Relaxed structures: Fm-3m LaMg3(100) on Fm-3m HoAs(100)

5 cells of LaMg3(100) on 8 of HoAs(100), with [031] along [001]; the film is strained by −2.4% and −2.4% in the plane and +2.7% along its normal. The learned potential PET-MAD placed the film on the substrate, for up to three pairs of terminations. DFT then relaxed up to 6 Å on each side of the interface, with the rest of the substrate held and the rest of the film rigid, and the same atoms of each slab alone.

The interface (32 As, 32 Ho, 20 La and 60 Mg atoms), relaxed in r2SCAN+rVV10:
144
Lattice="8.1507 8.1507 0 -8.1507 8.1507 0 0 0 38.4" pbc="T T F"
As -0.001 0.005 6.695
As -4.076 4.081 6.695
As -0.001 4.081 6.695
As 4.074 4.081 6.695
As -4.076 8.156 6.695
As -0.001 8.156 6.695
As 4.074 8.156 6.695
As -0.001 12.231 6.695
Ho -2.04 2.044 6.839
Ho 2.035 2.044 6.839
Ho -6.116 6.12 6.839
Ho -2.04 6.12 6.839
Ho 2.035 6.12 6.839
Ho 6.11 6.119 6.839
Ho -2.04 10.195 6.839
Ho 2.035 10.195 6.839
Ho -0.001 0.004 9.641
Ho -4.076 4.079 9.641
Ho -0.001 4.079 9.641
Ho 4.075 4.079 9.641
Ho -4.076 8.155 9.641
Ho -0.001 8.155 9.641
Ho 4.075 8.155 9.641
Ho -0.001 12.23 9.641
As -2.04 2.042 9.671
As 2.035 2.042 9.671
As -6.115 6.117 9.671
As -2.04 6.117 9.671
As 2.035 6.117 9.671
As 6.111 6.117 9.671
As -2.04 10.192 9.671
As 2.035 10.192 9.671
Ho 2.013 2.042 12.502
As -4.073 4.08 12.533
As -0.025 4.075 12.513
As 4.049 4.107 12.473
Ho -6.106 6.116 12.522
Ho -2.05 6.122 12.542
Ho 1.989 6.138 12.534
Ho 6.099 6.134 12.526
As 4.044 8.143 12.528
As -4.062 8.176 12.493
As -0.034 8.169 12.538
Ho -2.039 10.222 12.532
Ho 2.019 10.208 12.502
Ho 6.089 10.172 12.53
As -0.019 12.26 12.531
As -0.006 16.292 12.516
Ho 3.949 4.156 15.156
Ho -4.028 8.274 15.216
Ho -0.071 3.972 15.253
Ho -8.072 8.118 15.279
Ho -0.039 8.209 15.327
Ho 3.976 8.159 15.307
Ho 4.089 12.193 15.33
Ho -0.007 12.298 15.319
As -6.054 6.151 15.44
As 1.984 10.227 15.36
As 2.039 2.054 15.472
As 6.097 10.097 15.462
As 1.909 6.109 15.627
As -2.088 10.312 15.589
As -2.077 6.139 15.703
As 6.057 6.139 15.796
Mg 1.593 2.178 18.147
La -0.112 5.706 18.23
La -4.878 6.709 18.159
La 6.288 8.677 18.203
La -2.909 12.042 18.165
Mg -1.634 8.799 18.325
La 1.709 10.421 18.273
Mg 3.149 7.109 18.401
Mg 0.019 13.656 18.467
Mg -3.271 3.769 18.593
Mg -4.137 9.481 20.024
Mg -0.752 3.037 20.1
Mg 2.484 4.579 20.067
Mg -7.348 7.962 20.057
Mg 0.768 8.006 20.223
Mg -2.492 6.299 20.334
Mg 5.659 6.284 20.309
Mg 4.024 9.496 20.316
Mg -0.737 11.195 20.288
Mg 2.44 12.762 20.385
La 1.628 2.203 22.066
La -3.221 3.805 22.119
Mg -0.002 5.461 22.11
La 3.193 7.049 22.092
Mg -4.924 7.119 22.144
Mg 6.52 8.736 22.128
La -1.673 8.756 22.09
Mg -3.287 11.966 22.115
La -0.016 13.672 22.113
Mg 1.611 10.355 22.19
Mg -0.832 3.022 24.034
Mg 2.428 4.652 24.034
Mg -2.462 6.282 24.034
Mg 5.688 6.282 24.034
Mg -7.353 7.913 24.034
Mg 0.798 7.913 24.034
Mg -4.092 9.543 24.034
Mg 4.058 9.543 24.034
Mg -0.832 11.173 24.034
Mg 2.428 12.803 24.034
Mg 1.613 2.207 25.953
Mg -3.277 3.837 25.953
La -0.017 5.467 25.953
La -4.908 7.098 25.953
Mg 3.243 7.098 25.953
Mg -1.647 8.728 25.953
La 6.503 8.728 25.953
La 1.613 10.358 25.953
La -3.277 11.988 25.953
Mg -0.017 13.618 25.953
Mg -0.824 3.021 27.822
Mg 2.434 4.654 27.822
Mg -2.456 6.285 27.822
Mg 5.697 6.281 27.822
Mg -7.347 7.915 27.822
Mg 0.806 7.911 27.822
Mg -4.084 9.541 27.822
Mg 4.064 9.545 27.822
Mg -0.826 11.175 27.822
Mg 2.436 12.802 27.822
La 1.618 2.208 29.722
La -3.272 3.838 29.722
Mg -0.013 5.464 29.726
Mg -4.904 7.094 29.726
La 3.248 7.098 29.722
La -1.642 8.728 29.722
Mg 6.507 8.724 29.726
Mg 1.617 10.354 29.726
Mg -3.274 11.985 29.726
La -0.012 13.619 29.722
Mg -0.827 3.026 31.752
Mg 2.431 4.648 31.754
Mg -2.46 6.279 31.754
Mg 5.693 6.286 31.752
Mg -7.35 7.909 31.754
Mg 0.803 7.916 31.752
Mg -4.087 9.546 31.752
Mg 4.061 9.539 31.754
Mg -0.829 11.169 31.754
Mg 2.433 12.806 31.752

The strained slab of Fm-3m LaMg3(100) alone (20 La and 60 Mg atoms), relaxed in r2SCAN+rVV10:
80
Lattice="8.1507 8.1507 0 -8.1507 8.1507 0 0 0 26.88" pbc="T T F"
La -0.081 5.507 6.66
La -4.961 7.134 6.663
La 6.443 8.764 6.665
La 1.551 10.392 6.663
La -3.333 12.021 6.664
Mg 1.553 2.243 6.907
Mg -3.338 3.872 6.911
Mg 3.183 7.133 6.909
Mg -1.708 8.763 6.914
Mg -0.076 13.654 6.909
Mg -0.891 3.06 8.658
Mg 2.367 4.688 8.656
Mg -2.522 6.316 8.664
Mg 5.628 6.318 8.658
Mg -7.41 7.95 8.656
Mg 0.739 7.947 8.662
Mg -4.156 9.58 8.66
Mg 3.996 9.578 8.659
Mg -0.89 11.211 8.662
Mg 2.368 12.838 8.659
La 1.552 2.243 10.59
La -3.337 3.871 10.589
Mg -0.076 5.503 10.58
Mg -4.967 7.133 10.579
La 3.185 7.133 10.589
La -1.707 8.764 10.586
Mg 6.444 8.764 10.576
Mg 1.553 10.394 10.579
Mg -3.338 12.024 10.578
La -0.077 13.655 10.588
Mg -0.892 3.058 12.479
Mg 2.368 4.688 12.479
Mg -2.522 6.318 12.479
Mg 5.628 6.318 12.479
Mg -7.413 7.949 12.479
Mg 0.738 7.949 12.479
Mg -4.152 9.579 12.479
Mg 3.998 9.579 12.479
Mg -0.892 11.209 12.479
Mg 2.368 12.839 12.479
Mg 1.553 2.243 14.397
Mg -3.337 3.873 14.397
La -0.077 5.503 14.397
La -4.968 7.133 14.397
Mg 3.183 7.133 14.397
Mg -1.707 8.764 14.397
La 6.444 8.764 14.397
La 1.553 10.394 14.397
La -3.337 12.024 14.397
Mg -0.077 13.654 14.397
Mg -0.884 3.057 16.266
Mg 2.374 4.69 16.266
Mg -2.516 6.321 16.266
Mg 5.637 6.317 16.266
Mg 0.746 7.947 16.266
Mg -7.407 7.951 16.266
Mg -4.144 9.577 16.266
Mg 4.004 9.581 16.266
Mg -0.886 11.211 16.266
Mg 2.376 12.838 16.266
La 1.558 2.244 18.167
La -3.332 3.874 18.167
Mg -0.074 5.5 18.171
Mg -4.964 7.13 18.171
La 3.188 7.134 18.167
La -1.702 8.764 18.167
Mg 6.447 8.76 18.171
Mg 1.557 10.39 18.171
Mg -3.334 12.021 18.171
La -0.072 13.655 18.167
Mg -0.887 3.062 20.197
Mg 2.371 4.684 20.198
Mg -2.52 6.314 20.198
Mg 5.633 6.322 20.197
Mg -7.41 7.945 20.198
Mg 0.743 7.952 20.197
Mg -4.147 9.582 20.197
Mg 4.001 9.575 20.198
Mg -0.889 11.205 20.198
Mg 2.373 12.842 20.197

The interface (32 As, 32 Ho, 20 La and 60 Mg atoms), relaxed in r2SCAN+rVV10:
144
Lattice="8.1507 8.1507 0 -8.1507 8.1507 0 0 0 38.4" pbc="T T F"
As -0.001 0.005 6.676
As -4.076 4.081 6.676
As -0.001 4.081 6.676
As 4.074 4.081 6.676
As -4.076 8.156 6.676
As -0.001 8.156 6.676
As 4.074 8.156 6.676
As -0.001 12.231 6.676
Ho -2.04 2.044 6.819
Ho 2.035 2.044 6.819
Ho -6.116 6.12 6.819
Ho -2.04 6.12 6.819
Ho 2.035 6.12 6.819
Ho 6.11 6.119 6.819
Ho -2.04 10.195 6.819
Ho 2.035 10.195 6.819
Ho -0.001 0.004 9.622
Ho -4.076 4.079 9.622
Ho -0.001 4.079 9.622
Ho 4.075 4.079 9.622
Ho -4.076 8.155 9.622
Ho -0.001 8.155 9.622
Ho 4.075 8.155 9.622
Ho -0.001 12.23 9.622
As -2.04 2.042 9.651
As 2.035 2.042 9.651
As -6.115 6.117 9.651
As -2.04 6.117 9.651
As 2.035 6.117 9.651
As 6.111 6.117 9.651
As -2.04 10.192 9.651
As 2.035 10.192 9.651
As -0.006 0.026 12.531
Ho -2.037 2.063 12.481
As -4.075 4.113 12.501
As 0.006 4.09 12.507
As 4.094 4.095 12.492
Ho -6.114 6.145 12.491
Ho -2.028 6.127 12.529
Ho 2.043 6.118 12.495
Ho 6.119 6.141 12.527
As -4.052 8.174 12.497
As 0.016 8.156 12.516
As 4.078 8.167 12.456
Ho -6.102 10.196 12.486
Ho -2.016 10.21 12.489
Ho 2.039 10.223 12.47
As 0.001 12.266 12.498
Ho 4.066 8.224 15.169
Ho -4.05 12.237 15.242
Ho 0.001 0.032 15.336
Ho 0.015 4.024 15.283
Ho -4.148 4.16 15.296
Ho -4 8.241 15.267
Ho 0.103 8.155 15.3
As 2.037 10.244 15.346
Ho -0.011 12.285 15.271
As -2.085 2.101 15.386
As -6.111 6.212 15.39
As -6.087 10.196 15.403
As -1.948 10.223 15.412
As 2.076 6.082 15.501
As -2.014 6.141 15.627
As 6.08 6.168 15.695
Mg 3.572 6.499 17.782
Mg 5.968 9.308 17.793
Mg -2.171 4.257 17.911
Mg 2.434 10.21 17.931
Mg -2.291 11.173 17.879
Mg 1.61 13.612 17.868
Mg 0.641 5.587 18.028
Mg -5.501 9.997 17.957
Mg -3.787 6.857 18.209
Mg -0.943 8.397 18.34
La -1.564 14.322 19.163
La -0.037 2.783 20.032
Mg 3.254 4.424 20.018
Mg 0.069 10.999 20.015
Mg -6.42 7.713 20.092
La 1.714 7.788 20.242
La 3.424 12.562 20.277
Mg -1.587 6.121 20.367
La -3.285 9.361 20.381
Mg 4.855 9.415 20.393
Mg 4.352 6.787 21.893
Mg 7.334 8.34 21.91
Mg -2.298 12.081 21.852
Mg 0.68 13.509 21.856
Mg 0.869 5.236 22.023
Mg -2.306 3.644 22.144
Mg -4.058 6.878 22.135
Mg -0.74 8.566 22.086
Mg -5.788 10.211 22.057
Mg 2.439 10.199 22.134
Mg 0.04 2.84 23.946
La 3.301 4.47 23.946
La -1.59 6.1 23.946
La -6.48 7.731 23.946
Mg 1.67 7.731 23.946
Mg -3.22 9.361 23.946
La 4.931 9.361 23.946
La 0.04 10.991 23.946
Mg 3.301 12.621 23.946
Mg -1.59 14.251 23.946
Mg -2.405 3.655 25.864
Mg 0.856 5.285 25.864
Mg -4.035 6.915 25.864
Mg 4.116 6.915 25.864
Mg -0.775 8.546 25.864
Mg 7.376 8.546 25.864
Mg -5.665 10.176 25.864
Mg 2.486 10.176 25.864
Mg -2.405 11.806 25.864
Mg 0.855 13.436 25.864
La 0.037 2.841 27.716
La 1.667 7.732 27.716
La -3.223 9.362 27.716
La 3.297 12.622 27.716
La -1.593 14.252 27.716
Mg 3.302 4.47 27.769
Mg -1.588 6.1 27.769
Mg -6.478 7.731 27.769
Mg 4.933 9.361 27.769
Mg 0.042 10.991 27.769
Mg -2.402 3.661 29.649
Mg 0.855 5.285 29.649
Mg -4.035 6.915 29.649
Mg 4.119 6.921 29.649
Mg 7.376 8.545 29.649
Mg -0.772 8.552 29.649
Mg -5.662 10.182 29.649
Mg 2.485 10.175 29.649
Mg -2.405 11.805 29.649
Mg 0.858 13.442 29.649
Mg 0.039 2.838 31.371
Mg 1.669 7.729 31.371
Mg -3.221 9.359 31.371
Mg 3.299 12.619 31.371
Mg -1.591 14.249 31.371
La 3.3 4.473 31.646
La -1.591 6.103 31.646
La -6.481 7.733 31.646
La 4.93 9.363 31.646
La 0.039 10.993 31.646

The strained slab of Fm-3m LaMg3(100) alone (20 La and 60 Mg atoms), relaxed in r2SCAN+rVV10:
80
Lattice="8.1507 8.1507 0 -8.1507 8.1507 0 0 0 26.88" pbc="T T F"
Mg -0.608 0.677 6.624
Mg -2.236 3.941 6.623
Mg 1.02 5.568 6.622
Mg -3.867 7.197 6.623
Mg 4.286 7.198 6.623
Mg -0.608 8.827 6.622
Mg -5.497 10.459 6.623
Mg 2.652 10.46 6.622
Mg -2.24 12.091 6.624
Mg 1.023 13.72 6.624
La 0.208 3.124 8.723
La -4.682 4.753 8.723
Mg 3.467 4.754 8.681
Mg -1.422 6.384 8.682
Mg -6.312 8.014 8.681
La 1.838 8.014 8.722
La -3.052 9.644 8.723
Mg 5.098 9.644 8.68
Mg 0.207 11.274 8.68
La -1.422 14.535 8.724
Mg -0.607 0.679 10.616
Mg -2.237 3.938 10.616
Mg 1.024 5.569 10.616
Mg -3.867 7.199 10.616
Mg 4.283 7.199 10.616
Mg -0.607 8.829 10.616
Mg -5.497 10.459 10.616
Mg 2.653 10.459 10.616
Mg -2.237 12.089 10.616
Mg 1.023 13.719 10.616
Mg 0.208 3.123 12.491
Mg -4.683 4.753 12.491
La 3.468 4.753 12.491
La -1.422 6.383 12.491
La -6.313 8.014 12.491
Mg 1.838 8.014 12.491
Mg -3.053 9.644 12.491
La 5.098 9.644 12.491
La 0.208 11.274 12.491
Mg -1.422 14.534 12.491
Mg -0.607 0.678 14.409
Mg -2.237 3.938 14.409
Mg 1.023 5.568 14.409
Mg -3.868 7.199 14.409
Mg 4.283 7.199 14.409
Mg -0.607 8.829 14.409
Mg -5.498 10.459 14.409
Mg 2.653 10.459 14.409
Mg -2.237 12.089 14.409
Mg 1.023 13.719 14.409
La 0.205 3.124 16.261
La -4.686 4.755 16.261
Mg 3.47 4.753 16.314
Mg -1.421 6.383 16.314
Mg -6.311 8.014 16.314
La 1.835 8.015 16.261
La -3.056 9.645 16.261
Mg 5.1 9.644 16.314
Mg 0.21 11.274 16.314
La -1.426 14.536 16.261
Mg -0.608 0.677 18.193
Mg -2.235 3.944 18.194
Mg 1.023 5.568 18.193
Mg -3.868 7.198 18.193
Mg 4.286 7.204 18.194
Mg -0.604 8.835 18.194
Mg -5.495 10.465 18.194
Mg 2.653 10.458 18.193
Mg -2.238 12.088 18.193
Mg 1.026 13.725 18.194
Mg 0.207 3.121 19.916
Mg -4.684 4.751 19.916
Mg 1.837 8.011 19.916
Mg -3.054 9.642 19.916
Mg -1.424 14.532 19.916
La 3.467 4.756 20.191
La -1.424 6.386 20.191
La -6.314 8.016 20.191
La 5.097 9.646 20.191
La 0.207 11.276 20.191
